Relaxed crystal structures

Mg2SeS (I-42d), relaxed in PBE:
{"group": "I-42d", "cell": {"a": 5.848, "c": 11.669}, "sites": [["S", "4a", 0, 0, 0], ["Se", "4b", 0, 0, 0.5], ["Mg", "8d", 0.2335, 0.25, 0.125]]}

MgS (P42/mnm), relaxed in PBE:
{"group": "P4_2/mnm", "cell": {"a": 6.878, "c": 4.08}, "sites": [["Mg", "4g", 0.3268, 0.6732, 0], ["S", "4f", 0.3122, 0.3122, 0]]}

Mg2TeS (Cmmm), relaxed in PBE:
{"group": "Cmmm", "cell": {"a": 10.903, "b": 9.954, "c": 4.355}, "sites": [["Mg", "4g", 0.1532, 0, 0], ["S", "4i", 0, 0.1844, 0], ["Te", "4h", 0.3086, 0, 0.5], ["Mg", "4j", 0, 0.3067, 0.5]]}

Mg2TeS (Pbam), relaxed in PBE:
{"group": "Pbam", "cell": {"a": 14.821, "b": 7.267, "c": 4.331}, "sites": [["Mg", "4g", 0.0776, 0.1662, 0], ["S", "4g", 0.0894, 0.8249, 0], ["Te", "4h", 0.1609, 0.3326, 0.5], ["Mg", "4h", 0.1563, 0.7213, 0.5]]}
